Relaxed structures: P42/mnm MgF2(101) on R-3c GaF3(11-20)

3 cells of MgF2(101) on 2 of GaF3(11-20), with [11-1] along [2-201]; the film is strained by +1.5% and −4.2% in the plane and +1.3% along its normal. The learned potential PET-MAD placed the film on the substrate, for up to three pairs of terminations. DFT then relaxed up to 6 Å on each side of the interface, with the rest of the substrate held and the rest of the film rigid, and the same atoms of each slab alone.

The interface (192 F, 32 Ga and 48 Mg atoms), relaxed in r2SCAN+rVV10:
272
Lattice="0.7247 7.0631 0 -10.4101 0 0 0 0 53.76" pbc="T T F"
F -6.4 6.327 7.093
F -1.195 6.327 7.093
F -8.399 4.216 7.219
F -3.194 4.216 7.219
F -7.596 1.771 7.923
F -2.391 1.771 7.923
Ga -7.5 3.572 8.546
Ga -2.295 3.572 8.546
Ga -7.048 7.037 8.525
Ga -1.843 7.037 8.525
F -9.434 0.397 9.265
F -4.229 0.397 9.265
F -5.825 3.151 9.27
F -0.62 3.151 9.27
F -7.249 5.301 9.343
F -2.044 5.301 9.343
F -6.746 0.489 9.995
F -1.541 0.489 9.995
F -8.496 3.024 10.028
F -3.291 3.024 10.028
F -9.854 5.294 10.255
F -4.649 5.294 10.255
Ga -4.872 3.539 10.883
Ga 0.333 3.539 10.883
Ga -9.656 7.052 10.885
Ga -4.451 7.052 10.885
F -5.041 1.766 11.498
F 0.164 1.766 11.498
F -6.456 3.992 11.776
F -1.251 3.992 11.776
F -8.059 6.608 11.763
F -2.854 6.608 11.763
F -9.052 3.99 12.42
F -3.847 3.99 12.42
F -5.479 6.592 12.417
F -0.274 6.592 12.417
F -7.626 1.767 12.672
F -2.421 1.767 12.672
Ga -7.808 0 13.317
Ga -2.603 0 13.317
Ga -7.445 3.532 13.317
Ga -2.24 3.532 13.317
F -7.264 5.297 13.974
F -2.059 5.297 13.974
F -9.414 0.481 14.196
F -4.209 0.481 14.196
F -5.839 3.051 14.196
F -0.634 3.051 14.196
F -6.811 0.481 14.853
F -1.606 0.481 14.853
F -8.441 3.051 14.853
F -3.236 3.051 14.853
F -4.662 5.297 15.074
F 0.544 5.297 15.074
Ga -5.205 0 15.732
Ga 0 0 15.732
Ga -4.843 3.532 15.732
Ga 0.362 3.532 15.732
F -5.024 1.766 16.389
F 0.181 1.766 16.389
F -6.449 4.012 16.61
F -1.244 4.012 16.61
F -8.079 6.582 16.61
F -2.874 6.582 16.61
F -9.052 4.012 17.267
F -3.846 4.012 17.267
F -5.477 6.582 17.267
F -0.272 6.582 17.267
F -7.626 1.766 17.489
F -2.421 1.766 17.489
Ga -7.808 0 18.146
Ga -2.603 0 18.146
Ga -7.445 3.532 18.146
Ga -2.24 3.532 18.146
F -7.264 5.297 18.803
F -2.059 5.297 18.803
F -9.414 0.481 19.025
F -4.209 0.481 19.025
F -5.839 3.051 19.025
F -0.634 3.051 19.025
F -6.811 0.481 19.682
F -1.606 0.481 19.682
F -8.441 3.051 19.682
F -3.236 3.051 19.682
F -4.662 5.297 19.903
F 0.544 5.297 19.903
Ga -5.205 0 20.561
Ga 0 0 20.561
Ga -4.843 3.532 20.561
Ga 0.362 3.532 20.561
F -5.023 1.765 21.204
F 0.181 1.767 21.204
F -1.238 4.005 21.445
F -2.877 6.59 21.441
F -6.439 3.994 21.46
F -8.09 6.601 21.462
F -9.048 4.004 22.086
F -3.846 3.999 22.096
F -5.482 6.591 22.087
F -0.273 6.595 22.094
F -2.419 1.766 22.318
F -7.627 1.765 22.354
Ga -2.593 0.004 22.969
Ga -7.461 3.532 22.988
Ga -2.248 3.528 22.973
Ga -7.07 7.062 22.992
F -7.262 5.296 23.616
F -2.06 5.298 23.607
F -4.196 0.5 23.828
F -0.65 3.039 23.842
F -9.381 0.55 23.86
F -5.873 2.978 23.853
F -6.762 0.39 24.533
F -1.591 0.518 24.506
F -3.251 3.015 24.511
F -8.489 3.133 24.525
F -4.621 5.222 24.624
F 0.516 5.369 24.615
Ga 0.005 0.05 25.349
Ga -4.857 3.478 25.341
Ga 0.305 3.665 25.339
Ga -4.411 6.933 25.329
F -5.08 1.692 26.106
F -10.172 1.843 26.111
F -1.232 4.097 26.224
F -2.862 6.524 26.202
F -6.333 4.073 26.265
F -8.2 6.532 26.267
F -3.971 3.982 26.985
F -9.158 4.061 26.984
F -5.292 6.528 27.003
F -0.166 6.534 26.966
F -7.637 1.72 27.217
F -2.344 1.758 27.153
Mg -2.639 0.024 27.82
Mg -2.183 3.496 27.83
Mg -5.591 4.742 27.933
Mg -8.913 5.832 27.93
Mg -5.992 1.248 27.956
Mg -9.246 2.271 27.962
F -4.28 0.755 28.734
F -0.479 3.085 28.739
F -2.231 5.323 28.656
F -7.206 5.473 28.744
F -9.677 0.577 28.769
F -5.877 3.021 28.808
F -1.884 0.541 29.641
F -3.082 3.135 29.622
F -9.809 5.437 29.629
F -4.831 5.364 29.63
F -6.813 0.777 29.696
F -8.536 2.979 29.671
Mg -3.476 1.393 30.445
Mg -3.089 4.937 30.438
Mg -0.16 0.18 30.481
Mg -6.81 2.578 30.503
Mg 0.221 3.714 30.479
Mg -6.462 6.105 30.498
F -0.167 1.99 31.294
F -5.084 2.182 31.308
F -6.846 4.375 31.311
F -1.374 4.548 31.289
F -3.152 6.726 31.294
F -8.094 6.878 31.304
F -2.737 1.959 32.224
F -7.658 2.143 32.241
F -9.442 4.304 32.231
F -3.942 4.498 32.214
F -5.731 6.671 32.246
F -0.238 6.845 32.245
Mg -8.064 0.412 33.053
Mg -1.004 1.589 33.053
Mg -4.352 2.766 33.053
Mg -7.702 3.943 33.053
Mg -0.641 5.12 33.053
Mg -3.99 6.298 33.053
F -4.787 1.05 33.852
F -9.677 1.25 33.854
F -1.075 3.404 33.852
F -5.965 3.604 33.854
F -7.773 5.758 33.852
F -2.254 5.959 33.854
F -7.357 1.003 34.809
F -1.841 1.201 34.81
F -3.645 3.357 34.809
F -8.539 3.556 34.81
F 0.067 5.712 34.809
F -4.827 5.91 34.81
Mg -5.621 0.663 35.611
Mg -8.97 1.84 35.612
Mg -1.91 3.017 35.611
Mg -5.259 4.195 35.612
Mg -8.608 5.372 35.611
Mg -1.547 6.549 35.612
F -9.404 0.124 36.411
F -3.885 0.324 36.412
F -5.693 2.478 36.411
F -0.173 2.679 36.412
F -1.981 4.832 36.411
F -6.871 5.033 36.412
F -1.564 0.077 37.367
F -6.458 0.276 37.369
F -8.263 2.432 37.367
F -2.747 2.63 37.369
F -4.551 4.786 37.367
F -9.445 4.984 37.369
Mg -3.178 0.914 38.17
Mg -6.528 2.091 38.169
Mg -9.876 3.269 38.17
Mg -2.816 4.446 38.169
Mg -6.165 5.623 38.17
Mg -9.514 6.8 38.169
F 0.1 1.552 38.969
F -4.791 1.753 38.971
F -6.599 3.907 38.969
F -1.079 4.107 38.971
F -2.887 6.261 38.969
F -7.777 6.462 38.971
F -2.471 1.506 39.926
F -7.365 1.704 39.927
F -9.169 3.86 39.926
F -3.653 4.059 39.927
F -5.457 6.215 39.926
F 0.059 6.413 39.927
Mg -0.735 1.166 40.727
Mg -4.084 2.343 40.728
Mg -7.434 3.52 40.727
Mg -0.372 4.697 40.728
Mg -3.722 5.875 40.727
Mg -7.071 7.052 40.728
F -4.518 0.626 41.527
F -9.408 0.827 41.529
F -0.806 2.981 41.527
F -5.697 3.181 41.529
F -7.505 5.335 41.527
F -1.985 5.536 41.529
F -7.07 0.551 42.491
F -1.551 0.75 42.492
F -3.359 2.906 42.491
F -8.249 3.105 42.492
F 0.353 5.26 42.491
F -4.538 5.459 42.492
Mg -5.345 0.191 43.297
Mg -8.659 1.39 43.298
Mg -1.634 2.545 43.297
Mg -4.948 3.745 43.298
Mg -8.332 4.9 43.297
Mg -1.236 6.099 43.298
F -5.394 2.011 44.052
F 0.124 2.208 44.052
F -1.683 4.365 44.052
F -6.574 4.562 44.052
F -8.381 6.72 44.052
F -2.863 6.917 44.052
F -7.969 1.926 45.126
F -2.414 2.148 45.124
F -4.257 4.28 45.126
F -9.113 4.503 45.124
F -0.545 6.634 45.126
F -5.401 6.857 45.124
Mg -2.999 0.382 45.842
Mg -6.121 1.703 45.842
Mg -9.698 2.737 45.842
Mg -2.41 4.057 45.842
Mg -5.986 5.091 45.842
Mg -9.108 6.411 45.842
F -10.016 1.046 46.669
F -4.455 1.273 46.669
F -6.304 3.4 46.669
F -0.743 3.627 46.669
F -2.593 5.755 46.669
F -7.441 5.981 46.669

The strained slab of P42/mnm MgF2(101) alone (96 F and 48 Mg atoms), relaxed in r2SCAN+rVV10:
144
Lattice="0.7247 7.0631 0 -10.4101 0 0 0 0 33.6" pbc="T T F"
F -7.697 1.478 7.027
F -2.126 1.711 7.027
F -3.985 3.833 7.028
F -8.824 4.065 7.027
F -0.274 6.187 7.027
F -5.111 6.42 7.027
Mg -2.457 0.021 7.838
Mg -6.027 1.058 7.838
Mg -9.155 2.375 7.838
Mg -2.316 3.412 7.838
Mg -5.443 4.73 7.838
Mg -9.014 5.766 7.838
F -9.747 0.615 8.559
F -4.183 0.842 8.559
F -6.034 2.97 8.559
F -0.471 3.196 8.559
F -2.324 5.324 8.558
F -7.171 5.549 8.559
F -1.871 0.545 9.63
F -6.749 0.751 9.63
F -8.569 2.9 9.63
F -3.04 3.105 9.63
F -4.858 5.253 9.63
F -9.737 5.459 9.63
Mg -0.11 0.218 10.384
Mg -3.495 1.372 10.384
Mg -6.808 2.572 10.384
Mg 0.217 3.727 10.384
Mg -3.096 4.926 10.384
Mg -6.481 6.081 10.384
F -0.197 2.012 11.194
F -5.081 2.216 11.194
F -6.896 4.367 11.194
F -1.369 4.57 11.195
F -3.185 6.721 11.194
F -8.068 6.924 11.195
F -2.751 1.93 12.157
F -7.629 2.137 12.157
F -9.449 4.284 12.157
F -3.918 4.491 12.157
F -5.738 6.638 12.157
F -0.206 6.846 12.158
Mg -8.064 0.41 12.966
Mg -1.004 1.587 12.966
Mg -4.352 2.764 12.966
Mg -7.702 3.941 12.966
Mg -0.641 5.119 12.966
Mg -3.99 6.296 12.966
F -4.787 1.048 13.765
F -9.677 1.248 13.767
F -1.075 3.402 13.765
F -5.965 3.603 13.767
F -7.773 5.756 13.765
F -2.254 5.957 13.767
F -7.357 1.001 14.722
F -1.841 1.2 14.723
F -3.645 3.356 14.722
F -8.539 3.554 14.723
F 0.066 5.71 14.722
F -4.827 5.908 14.723
Mg -5.621 0.661 15.524
Mg -8.97 1.838 15.524
Mg -1.91 3.015 15.524
Mg -5.259 4.193 15.524
Mg -8.608 5.37 15.524
Mg -1.547 6.547 15.524
F -9.404 0.122 16.324
F -3.885 0.322 16.325
F -5.693 2.476 16.324
F -0.173 2.677 16.325
F -1.981 4.831 16.324
F -6.871 5.031 16.325
F -1.564 0.075 17.28
F -6.458 0.274 17.282
F -8.263 2.43 17.28
F -2.747 2.628 17.282
F -4.551 4.784 17.28
F -9.445 4.982 17.282
Mg -3.178 0.912 18.083
Mg -6.528 2.09 18.082
Mg -9.876 3.267 18.083
Mg -2.816 4.444 18.082
Mg -6.165 5.621 18.083
Mg -9.514 6.798 18.082
F 0.1 1.55 18.882
F -4.791 1.751 18.884
F -6.599 3.905 18.882
F -1.079 4.105 18.884
F -2.887 6.259 18.882
F -7.777 6.46 18.884
F -2.47 1.504 19.839
F -7.365 1.702 19.84
F -9.169 3.858 19.839
F -3.653 4.057 19.84
F -5.457 6.213 19.839
F 0.059 6.411 19.84
Mg -0.735 1.164 20.64
Mg -4.084 2.341 20.641
Mg -7.434 3.518 20.64
Mg -0.372 4.695 20.641
Mg -3.722 5.873 20.64
Mg -7.071 7.05 20.641
F -4.518 0.625 21.44
F -9.408 0.825 21.442
F -0.807 2.979 21.44
F -5.697 3.179 21.442
F -7.505 5.333 21.44
F -1.985 5.534 21.442
F -7.07 0.549 22.404
F -1.551 0.748 22.405
F -3.359 2.904 22.404
F -8.249 3.103 22.405
F 0.353 5.258 22.404
F -4.538 5.457 22.405
Mg -5.345 0.189 23.21
Mg -8.659 1.389 23.211
Mg -1.634 2.543 23.21
Mg -4.948 3.743 23.211
Mg -8.332 4.898 23.21
Mg -1.236 6.097 23.211
F -5.394 2.009 23.965
F 0.124 2.206 23.965
F -1.683 4.363 23.965
F -6.574 4.561 23.965
F -8.381 6.718 23.965
F -2.863 6.915 23.965
F -7.969 1.924 25.038
F -2.414 2.147 25.037
F -4.257 4.278 25.038
F -9.113 4.501 25.037
F -0.545 6.633 25.038
F -5.401 6.855 25.037
Mg -2.999 0.38 25.755
Mg -6.121 1.701 25.755
Mg -9.698 2.735 25.755
Mg -2.41 4.055 25.755
Mg -5.986 5.089 25.755
Mg -9.108 6.41 25.755
F -10.016 1.044 26.581
F -4.455 1.271 26.582
F -6.304 3.398 26.581
F -0.743 3.625 26.582
F -2.593 5.753 26.581
F -7.441 5.98 26.582
